Relaxed structures: Fm-3m LiF(100) on I-42d AgAlSe2(101)

10 cells of LiF(100) on 2 of AgAlSe2(101), with [01-3] along [010]; the film is strained by −1.1% and −4.7% in the plane and +2.3% along its normal. The learned potential PET-MAD placed the film on the substrate, for up to three pairs of terminations. DFT then relaxed up to 6 Å on each side of the interface, with the rest of the substrate held and the rest of the film rigid, and the same atoms of each slab alone.

The interface (16 Ag, 16 Al, 90 F, 90 Li and 32 Se atoms), relaxed in r2SCAN+rVV10:
244
Lattice="5.9761 0 0 0 12.4091 0 0 0 51.84" pbc="T T F"
Se 3.868 2.917 6.719
Se 0.88 9.122 6.719
Ag 5.735 1.438 7.315
Ag 2.747 7.642 7.315
Ag 5.642 4.197 8.092
Ag 2.654 10.402 8.092
Se 1.631 0.427 8.58
Se 4.619 6.631 8.58
Al 3.069 2.38 8.863
Al 0.081 8.584 8.863
Se 1.736 4.245 9.642
Se 4.724 10.45 9.642
Al 2.989 6.187 10.287
Al 0.001 12.392 10.287
Se 4.474 1.778 10.742
Se 1.486 7.982 10.742
Ag 0 3.775 11.587
Ag 2.988 9.979 11.587
Se 4.264 5.686 12.242
Se 1.276 11.89 12.242
Ag 2.988 1.392 12.897
Ag 0 7.597 12.897
Se 1.494 3.408 13.742
Se 4.482 9.613 13.742
Al 2.988 5.214 14.206
Al 0 11.418 14.206
Se 4.7 0.92 14.861
Se 1.712 7.125 14.861
Al 0 2.831 15.515
Al 2.988 9.036 15.515
Se 4.482 4.637 15.979
Se 1.494 10.842 15.979
Ag 2.988 0.448 16.825
Ag 0 6.653 16.825
Se 1.276 2.359 17.48
Se 4.264 8.564 17.48
Ag 2.988 4.27 18.134
Ag 0 10.475 18.134
Se 4.482 0.082 18.98
Se 1.494 6.286 18.98
Al 0 1.887 19.444
Al 2.988 8.092 19.444
Se 4.7 3.798 20.098
Se 1.712 10.003 20.098
Al 0 5.709 20.753
Al 2.988 11.914 20.753
Se 1.494 1.311 21.217
Se 4.482 7.515 21.217
Ag 2.941 3.373 22.055
Ag 5.937 9.566 22.057
Se 1.284 5.308 22.714
Se 4.277 11.505 22.699
Ag 0.222 0.827 23.482
Ag 3.274 6.976 23.521
Se 4.552 2.841 24.098
Se 1.599 9.014 24.073
Al 0.007 4.705 24.635
Al 2.979 10.906 24.601
Se 1.706 0.287 25.578
Se 4.766 6.527 25.634
Al 3.006 2.275 25.804
Al 0.072 8.553 25.816
Se 4.585 10.37 26.235
Se 1.576 4.106 26.277
F 3.846 1.989 27.342
F 0.936 8.455 27.369
Li 5.765 2.18 28.101
Li 2.029 6.715 28.259
Li 3.412 9.445 28.407
F 3.667 7.618 28.75
Li 4.435 11.672 28.707
F 0.061 0.183 28.757
Li 1.847 0.662 28.771
Li 3.232 3.325 28.793
F 5.062 3.801 28.841
Li 4.461 5.667 28.763
Li 0.762 10.816 28.788
F 2.586 11.235 28.787
F 1.526 2.481 28.88
Li 0.869 4.444 28.858
F 2.678 5.094 28.937
F 0.264 6.327 28.872
Li 5.523 8.066 28.861
F 5.138 9.933 29.022
Li 0.199 0.142 30.839
F 2.056 0.689 30.779
Li 1.414 2.555 30.818
F 3.246 3.147 30.84
Li 5.036 3.788 30.824
Li 3.772 7.544 30.807
F 0.847 10.641 30.843
Li 2.631 11.233 30.842
F 4.397 11.903 30.816
F 0.853 4.422 30.876
Li 2.639 5.102 30.862
F 4.439 5.694 30.871
Li 0.268 6.291 30.852
F 5.635 8.149 30.852
F 3.188 9.395 30.888
Li 5.005 10.001 30.901
F 5.596 1.937 30.951
F 2.018 6.954 30.967
Li 3.834 1.338 31.06
Li 1.441 8.76 31.081
F 0.234 0.085 32.902
Li 2.013 0.709 32.934
F 3.813 1.319 32.94
Li 5.627 1.971 32.917
F 1.447 2.559 32.909
Li 3.223 3.214 32.914
F 5.017 3.812 32.917
Li 0.834 4.431 32.893
F 2.633 5.047 32.912
Li 4.427 5.677 32.889
F 0.237 6.295 32.929
Li 2.038 6.896 32.928
F 3.823 7.547 32.928
Li 5.601 8.133 32.933
Li 3.231 9.393 32.925
F 5.019 10.024 32.9
Li 0.833 10.658 32.922
F 2.627 11.266 32.906
Li 4.42 11.87 32.929
F 1.418 8.795 32.955
Li 0.236 0.091 34.95
F 2.029 0.711 34.95
Li 3.822 1.332 34.95
F 5.615 1.952 34.95
Li 1.431 2.573 34.95
F 3.224 3.193 34.95
Li 5.017 3.814 34.95
F 0.834 4.434 34.95
Li 2.627 5.055 34.95
F 4.42 5.675 34.95
Li 0.236 6.295 34.95
F 2.029 6.916 34.95
Li 3.822 7.536 34.95
F 5.615 8.157 34.95
Li 1.431 8.777 34.95
F 3.224 9.398 34.95
Li 5.017 10.018 34.95
F 0.834 10.639 34.95
Li 2.627 11.259 34.95
F 4.42 11.88 34.95
F 0.236 0.091 36.979
Li 2.029 0.711 36.979
F 3.822 1.332 36.979
Li 5.615 1.952 36.979
F 1.431 2.573 36.979
Li 3.224 3.193 36.979
F 5.017 3.814 36.979
Li 0.834 4.434 36.979
F 2.627 5.055 36.979
Li 4.42 5.675 36.979
F 0.236 6.295 36.979
Li 2.029 6.916 36.979
F 3.822 7.536 36.979
Li 5.615 8.157 36.979
F 1.431 8.777 36.979
Li 3.224 9.398 36.979
F 5.017 10.018 36.979
Li 0.834 10.639 36.979
F 2.627 11.259 36.979
Li 4.42 11.88 36.979
Li 0.236 0.091 39.008
F 2.029 0.711 39.008
Li 3.822 1.332 39.008
F 5.615 1.952 39.008
Li 1.431 2.573 39.008
F 3.224 3.193 39.008
Li 5.017 3.814 39.008
F 0.834 4.434 39.008
Li 2.627 5.055 39.008
F 4.42 5.675 39.008
Li 0.236 6.295 39.008
F 2.029 6.916 39.008
Li 3.822 7.536 39.008
F 5.615 8.157 39.008
Li 1.431 8.777 39.008
F 3.224 9.398 39.008
Li 5.017 10.018 39.008
F 0.834 10.639 39.008
Li 2.627 11.259 39.008
F 4.42 11.88 39.008
F 0.236 0.091 41.037
Li 2.029 0.711 41.037
F 3.822 1.332 41.037
Li 5.615 1.952 41.037
F 1.431 2.573 41.037
Li 3.224 3.193 41.037
F 5.017 3.814 41.037
Li 0.834 4.434 41.037
F 2.627 5.055 41.037
Li 4.42 5.675 41.037
F 0.236 6.295 41.037
Li 2.029 6.916 41.037
F 3.822 7.536 41.037
Li 5.615 8.157 41.037
F 1.431 8.777 41.037
Li 3.224 9.398 41.037
F 5.017 10.018 41.037
Li 0.834 10.639 41.037
F 2.627 11.259 41.037
Li 4.42 11.88 41.037
Li 0.238 0.091 43.078
F 2.032 0.711 43.073
Li 3.824 1.332 43.078
F 5.617 1.952 43.073
Li 1.433 2.573 43.078
F 3.227 3.193 43.073
Li 5.019 3.814 43.078
F 0.837 4.434 43.073
Li 2.629 5.055 43.078
F 4.422 5.675 43.073
Li 0.238 6.296 43.078
F 2.032 6.916 43.073
Li 3.824 7.537 43.078
F 5.617 8.157 43.073
Li 1.433 8.778 43.078
F 3.227 9.398 43.073
Li 5.019 10.019 43.078
F 0.837 10.639 43.073
Li 2.629 11.26 43.078
F 4.422 11.88 43.073
F 0.24 0.092 45.136
Li 2.032 0.711 45.055
F 3.826 1.333 45.136
Li 5.617 1.952 45.055
F 1.435 2.573 45.136
Li 3.227 3.193 45.055
F 5.021 3.814 45.136
Li 0.837 4.434 45.055
F 2.631 5.055 45.136
Li 4.422 5.675 45.055
F 0.24 6.296 45.136
Li 2.032 6.915 45.055
F 3.826 7.537 45.136
Li 5.617 8.156 45.055
F 1.435 8.778 45.136
Li 3.227 9.397 45.055
F 5.021 10.019 45.136
Li 0.837 10.638 45.055
F 2.631 11.26 45.136
Li 4.422 11.879 45.055

The strained slab of Fm-3m LiF(100) alone (90 F and 90 Li atoms), relaxed in r2SCAN+rVV10:
180
Lattice="5.9761 0 0 0 12.4091 0 0 0 30.24" pbc="T T F"
F 0.257 0.097 6.979
Li 2.05 0.717 7.039
F 3.843 1.338 6.979
Li 5.636 1.957 7.039
F 1.453 2.578 6.979
Li 3.246 3.197 7.037
F 5.038 3.819 6.978
Li 0.856 4.439 7.037
F 2.648 5.06 6.978
Li 4.44 5.68 7.036
F 0.258 6.301 6.978
Li 2.05 6.922 7.039
F 3.843 7.542 6.978
Li 5.636 8.162 7.037
F 1.453 8.783 6.978
Li 3.246 9.402 7.039
F 5.038 10.024 6.98
Li 0.855 10.643 7.039
F 2.648 11.265 6.979
Li 4.441 11.886 7.038
Li 0.257 0.096 9.018
F 2.05 0.717 9.029
Li 3.842 1.338 9.02
F 5.635 1.958 9.029
Li 1.452 2.579 9.017
F 3.245 3.199 9.03
Li 5.037 3.82 9.017
F 0.855 4.44 9.029
Li 2.647 5.06 9.018
F 4.44 5.681 9.029
Li 0.257 6.301 9.017
F 2.05 6.921 9.029
Li 3.843 7.541 9.017
F 5.635 8.162 9.029
Li 1.452 8.782 9.021
F 3.245 9.403 9.029
Li 5.037 10.023 9.015
F 0.854 10.644 9.03
Li 2.647 11.265 9.017
F 4.44 11.885 9.029
F 0.256 0.097 11.06
Li 2.048 0.717 11.06
F 3.842 1.338 11.06
Li 5.634 1.958 11.06
F 1.451 2.579 11.06
Li 3.244 3.199 11.06
F 5.037 3.82 11.06
Li 0.853 4.44 11.06
F 2.646 5.061 11.06
Li 4.439 5.681 11.06
F 0.256 6.301 11.06
Li 2.048 6.921 11.06
F 3.841 7.542 11.06
Li 5.634 8.163 11.06
F 1.451 8.783 11.06
Li 3.244 9.404 11.06
F 5.037 10.024 11.06
Li 0.853 10.645 11.06
F 2.646 11.265 11.06
Li 4.439 11.885 11.06
Li 0.255 0.098 13.091
F 2.048 0.718 13.091
Li 3.841 1.338 13.091
F 5.633 1.959 13.091
Li 1.45 2.579 13.091
F 3.243 3.2 13.091
Li 5.036 3.82 13.091
F 0.852 4.441 13.091
Li 2.645 5.061 13.091
F 4.438 5.682 13.091
Li 0.255 6.302 13.091
F 2.048 6.923 13.091
Li 3.841 7.543 13.091
F 5.633 8.163 13.091
Li 1.45 8.784 13.091
F 3.243 9.404 13.091
Li 5.036 10.025 13.091
F 0.852 10.645 13.091
Li 2.645 11.266 13.091
F 4.438 11.886 13.091
F 0.255 0.098 15.12
Li 2.048 0.718 15.12
F 3.841 1.338 15.12
Li 5.633 1.959 15.12
F 1.45 2.579 15.12
Li 3.243 3.2 15.12
F 5.036 3.82 15.12
Li 0.852 4.441 15.12
F 2.645 5.061 15.12
Li 4.438 5.682 15.12
F 0.255 6.302 15.12
Li 2.048 6.923 15.12
F 3.841 7.543 15.12
Li 5.633 8.163 15.12
F 1.45 8.784 15.12
Li 3.243 9.404 15.12
F 5.036 10.025 15.12
Li 0.852 10.645 15.12
F 2.645 11.266 15.12
Li 4.438 11.886 15.12
Li 0.255 0.098 17.149
F 2.048 0.718 17.149
Li 3.841 1.338 17.149
F 5.633 1.959 17.149
Li 1.45 2.579 17.149
F 3.243 3.2 17.149
Li 5.036 3.82 17.149
F 0.852 4.441 17.149
Li 2.645 5.061 17.149
F 4.438 5.682 17.149
Li 0.255 6.302 17.149
F 2.048 6.923 17.149
Li 3.841 7.543 17.149
F 5.633 8.163 17.149
Li 1.45 8.784 17.149
F 3.243 9.404 17.149
Li 5.036 10.025 17.149
F 0.852 10.645 17.149
Li 2.645 11.266 17.149
F 4.438 11.886 17.149
F 0.255 0.098 19.178
Li 2.048 0.718 19.178
F 3.841 1.338 19.178
Li 5.633 1.959 19.178
F 1.45 2.579 19.178
Li 3.243 3.2 19.178
F 5.036 3.82 19.178
Li 0.852 4.441 19.178
F 2.645 5.061 19.178
Li 4.438 5.682 19.178
F 0.255 6.302 19.178
Li 2.048 6.923 19.178
F 3.841 7.543 19.178
Li 5.633 8.163 19.178
F 1.45 8.784 19.178
Li 3.243 9.404 19.178
F 5.036 10.025 19.178
Li 0.852 10.645 19.178
F 2.645 11.266 19.178
Li 4.438 11.886 19.178
Li 0.257 0.098 21.219
F 2.05 0.718 21.214
Li 3.843 1.339 21.219
F 5.636 1.959 21.214
Li 1.452 2.58 21.219
F 3.246 3.2 21.214
Li 5.038 3.821 21.219
F 0.855 4.441 21.214
Li 2.647 5.062 21.219
F 4.441 5.681 21.214
Li 0.257 6.303 21.219
F 2.05 6.922 21.214
Li 3.843 7.543 21.219
F 5.636 8.163 21.214
Li 1.452 8.784 21.219
F 3.246 9.404 21.214
Li 5.038 10.025 21.219
F 0.855 10.645 21.214
Li 2.647 11.266 21.219
F 4.441 11.886 21.214
Li 2.05 0.717 23.196
Li 5.636 1.958 23.196
Li 3.246 3.199 23.196
Li 0.855 4.44 23.196
Li 4.441 5.681 23.196
Li 2.05 6.922 23.196
Li 5.636 8.163 23.196
Li 3.246 9.404 23.196
Li 0.855 10.645 23.196
Li 4.441 11.886 23.196
F 0.259 0.098 23.277
F 3.845 1.339 23.277
F 1.454 2.58 23.277
F 5.04 3.821 23.277
F 2.649 5.062 23.277
F 0.259 6.303 23.277
F 3.845 7.544 23.277
F 1.454 8.784 23.277
F 5.04 10.025 23.277
F 2.649 11.266 23.277

The interface (16 Ag, 16 Al, 90 F, 90 Li and 32 Se atoms), relaxed in r2SCAN+rVV10:
244
Lattice="5.9761 0 0 0 12.4091 0 0 0 51.84" pbc="T T F"
Se 1.581 0.528 6.646
Se 4.569 6.733 6.646
Se 1.657 4.367 7.47
Se 4.645 10.572 7.47
Al 2.615 2.254 7.755
Al 5.603 8.458 7.755
Al 3.016 6.144 8.307
Al 0.028 12.348 8.307
Se 4.627 1.885 8.894
Se 1.639 8.09 8.894
Ag 0.173 3.979 9.599
Ag 3.161 10.183 9.599
Se 4.255 5.691 10.326
Se 1.267 11.896 10.326
Ag 3 1.404 10.913
Ag 0.012 7.609 10.913
Se 1.494 3.408 11.816
Se 4.482 9.613 11.816
Al 2.988 5.214 12.28
Al 0 11.418 12.28
Se 4.7 0.92 12.935
Se 1.712 7.125 12.935
Al 0 2.831 13.589
Al 2.988 9.036 13.589
Se 4.482 4.637 14.053
Se 1.494 10.842 14.053
Ag 2.988 0.448 14.899
Ag 0 6.653 14.899
Se 1.276 2.359 15.553
Se 4.264 8.564 15.553
Ag 2.988 4.27 16.208
Ag 0 10.475 16.208
Se 4.482 0.082 17.054
Se 1.494 6.286 17.054
Al 0 1.887 17.517
Al 2.988 8.092 17.517
Se 4.7 3.798 18.172
Se 1.712 10.003 18.172
Al 0 5.709 18.827
Al 2.988 11.914 18.827
Se 1.494 1.311 19.291
Se 4.482 7.515 19.291
Ag 2.988 3.326 20.136
Ag 0 9.531 20.136
Se 1.276 5.237 20.791
Se 4.264 11.442 20.791
Ag 5.973 0.931 21.446
Ag 3.008 7.115 21.455
Se 4.49 2.958 22.28
Se 1.519 9.151 22.265
Al 0.018 4.739 22.761
Al 3.014 10.934 22.764
Se 1.758 0.478 23.358
Se 4.743 6.681 23.387
Al 3.066 2.357 24.115
Al 0.088 8.575 24.101
Se 1.607 4.263 24.505
Se 4.621 10.484 24.498
Ag 5.727 0.518 24.936
Ag 2.709 6.661 24.958
Ag 5.853 3.261 26.01
Ag 2.97 9.338 25.982
Se 3.888 1.752 26.212
Se 0.894 7.993 26.213
F 0.056 4.026 28.726
F 3.636 9.004 28.747
Li 3.043 0.937 28.932
F 1.246 1.561 28.899
F 2.448 5.279 28.892
Li 0.659 5.909 28.932
F 4.838 6.517 28.918
Li 5.447 8.378 28.925
F 0.052 10.242 28.93
F 2.446 11.476 28.896
F 4.844 0.306 28.96
Li 5.421 2.158 28.983
F 3.642 2.815 29.044
Li 1.858 3.416 28.964
Li 4.239 4.655 28.968
Li 3.048 7.131 28.974
Li 1.833 9.614 28.978
Li 4.244 10.871 28.958
Li 0.657 12.1 28.968
F 1.268 7.75 29.074
Li 2.45 5.279 30.948
Li 4.848 6.523 30.945
Li 0.057 10.236 30.946
Li 4.836 0.312 30.953
F 3.041 0.927 30.979
Li 1.257 1.554 30.954
F 5.448 2.185 30.977
Li 3.637 2.794 30.969
F 1.832 3.427 30.966
Li 0.054 4.036 31.027
F 4.251 4.665 30.967
F 0.652 5.874 30.971
F 3.06 7.141 30.98
Li 1.249 7.755 30.978
F 5.419 8.386 30.972
Li 3.642 8.998 31.016
F 1.862 9.628 30.974
F 4.235 10.848 30.962
Li 2.45 11.484 30.951
F 0.658 12.102 30.971
F 4.84 0.313 33
Li 3.044 0.931 32.998
F 1.254 1.557 33.004
Li 5.435 2.167 33.006
F 3.643 2.798 32.999
Li 1.851 3.414 33.008
F 0.056 4.037 33.012
Li 4.238 4.661 33.007
F 2.448 5.277 33.002
Li 0.656 5.898 33.007
F 4.842 6.519 33.007
Li 3.049 7.132 33.003
F 1.254 7.759 32.999
Li 5.436 8.379 33.005
F 3.642 9.001 33.01
Li 1.847 9.626 33.008
F 0.056 10.241 33.001
Li 4.243 10.865 33.005
F 2.45 11.481 33.006
Li 0.657 12.102 32.995
Li 4.839 0.314 35.036
F 3.046 0.935 35.036
Li 1.253 1.555 35.036
F 5.437 2.176 35.036
Li 3.644 2.796 35.036
F 1.851 3.417 35.036
Li 0.058 4.037 35.036
F 4.242 4.657 35.036
Li 2.449 5.278 35.036
F 0.656 5.898 35.036
Li 4.839 6.519 35.036
F 3.046 7.139 35.036
Li 1.253 7.76 35.036
F 5.437 8.38 35.036
Li 3.644 9.001 35.036
F 1.851 9.621 35.036
Li 0.058 10.242 35.036
F 4.242 10.862 35.036
Li 2.449 11.482 35.036
F 0.656 12.103 35.036
F 4.839 0.314 37.065
Li 3.046 0.935 37.065
F 1.253 1.555 37.065
Li 5.437 2.176 37.065
F 3.644 2.796 37.065
Li 1.851 3.417 37.065
F 0.058 4.037 37.065
Li 4.242 4.657 37.065
F 2.449 5.278 37.065
Li 0.656 5.898 37.065
F 4.839 6.519 37.065
Li 3.046 7.139 37.065
F 1.253 7.76 37.065
Li 5.437 8.38 37.065
F 3.644 9.001 37.065
Li 1.851 9.621 37.065
F 0.058 10.242 37.065
Li 4.242 10.862 37.065
F 2.449 11.482 37.065
Li 0.656 12.103 37.065
Li 4.839 0.314 39.094
F 3.046 0.935 39.094
Li 1.253 1.555 39.094
F 5.437 2.176 39.094
Li 3.644 2.796 39.094
F 1.851 3.417 39.094
Li 0.058 4.037 39.094
F 4.242 4.657 39.094
Li 2.449 5.278 39.094
F 0.656 5.898 39.094
Li 4.839 6.519 39.094
F 3.046 7.139 39.094
Li 1.253 7.76 39.094
F 5.437 8.38 39.094
Li 3.644 9.001 39.094
F 1.851 9.621 39.094
Li 0.058 10.242 39.094
F 4.242 10.862 39.094
Li 2.449 11.482 39.094
F 0.656 12.103 39.094
F 4.839 0.314 41.123
Li 3.046 0.935 41.123
F 1.253 1.555 41.123
Li 5.437 2.176 41.123
F 3.644 2.796 41.123
Li 1.851 3.417 41.123
F 0.058 4.037 41.123
Li 4.242 4.657 41.123
F 2.449 5.278 41.123
Li 0.656 5.898 41.123
F 4.839 6.519 41.123
Li 3.046 7.139 41.123
F 1.253 7.76 41.123
Li 5.437 8.38 41.123
F 3.644 9.001 41.123
Li 1.851 9.621 41.123
F 0.058 10.242 41.123
Li 4.242 10.862 41.123
F 2.449 11.482 41.123
Li 0.656 12.103 41.123
Li 4.841 0.314 43.164
F 3.049 0.935 43.158
Li 1.255 1.555 43.164
F 5.439 2.176 43.158
Li 3.646 2.796 43.164
F 1.854 3.417 43.158
Li 0.06 4.037 43.164
F 4.244 4.657 43.158
Li 2.451 5.277 43.164
F 0.658 5.898 43.158
Li 4.841 6.518 43.164
F 3.049 7.139 43.158
Li 1.255 7.759 43.164
F 5.439 8.38 43.158
Li 3.646 9 43.164
F 1.854 9.621 43.158
Li 0.06 10.241 43.164
F 4.244 10.862 43.158
Li 2.451 11.482 43.164
F 0.658 12.103 43.158
Li 3.049 0.935 45.141
Li 5.439 2.176 45.141
Li 1.854 3.417 45.141
Li 4.244 4.658 45.141
Li 0.658 5.899 45.141
Li 3.049 7.14 45.141
Li 5.439 8.381 45.141
Li 1.854 9.622 45.141
Li 4.244 10.863 45.141
Li 0.658 12.104 45.141
F 4.843 0.314 45.222
F 1.258 1.555 45.222
F 3.648 2.796 45.222
F 0.062 4.036 45.222
F 2.453 5.277 45.222
F 4.843 6.518 45.222
F 1.258 7.759 45.222
F 3.648 9 45.222
F 0.062 10.241 45.222
F 2.453 11.482 45.222
